Relaxed crystal structures

Cs2CaHgF6 (Fm-3m), relaxed in r2SCAN+rVV10:
{"group": "Fm-3m", "cell": {"a": 9.044}, "sites": [["Cs", "8c", 0.25, 0.25, 0.25], ["Ca", "4a", 0, 0, 0], ["Hg", "4b", 0.5, 0.5, 0.5], ["F", "24e", 0.2462, 0, 0]]}

Cs2InGaF6 (R-3m), relaxed in r2SCAN+rVV10:
{"group": "R-3m", "cell": {"a": 6.288, "c": 35.169}, "sites": [["Cs", "6c", 0, 0, 0.1324], ["Cs", "6c", 0, 0, 0.2962], ["In", "6c", 0, 0, 0.4087], ["Ga", "3a", 0, 0, 0], ["Ga", "3b", 0, 0, 0.5], ["F", "18h", 0.1425, -0.1425, 0.4686], ["F", "18h", 0.1902, -0.1902, 0.6358]]}

Cs2KGaF6 (R-3m), relaxed in r2SCAN+rVV10:
{"group": "R-3m", "cell": {"a": 6.322, "c": 32.435}, "sites": [["Cs", "6c", 0, 0, 0.1294], ["Cs", "6c", 0, 0, 0.2841], ["K", "6c", 0, 0, 0.4041], ["Ga", "3a", 0, 0, 0], ["Ga", "3b", 0, 0, 0.5], ["F", "18h", 0.143, -0.143, 0.4662], ["F", "18h", 0.1926, -0.1926, 0.633]]}

Cs2InGaF6 (R3), relaxed in r2SCAN+rVV10:
{"group": "R3", "cell": {"a": 6.903, "c": 14.47}, "sites": [["Ga", "3a", 0, 0, 0], ["Cs", "3a", 0, 0, 0.5111], ["Cs", "3a", 0, 0, 0.2528], ["In", "3a", 0, 0, 0.7809], ["F", "9b", 0.0564, 0.2514, 0.0695], ["F", "9b", -0.0388, -0.2296, -0.0879]]}
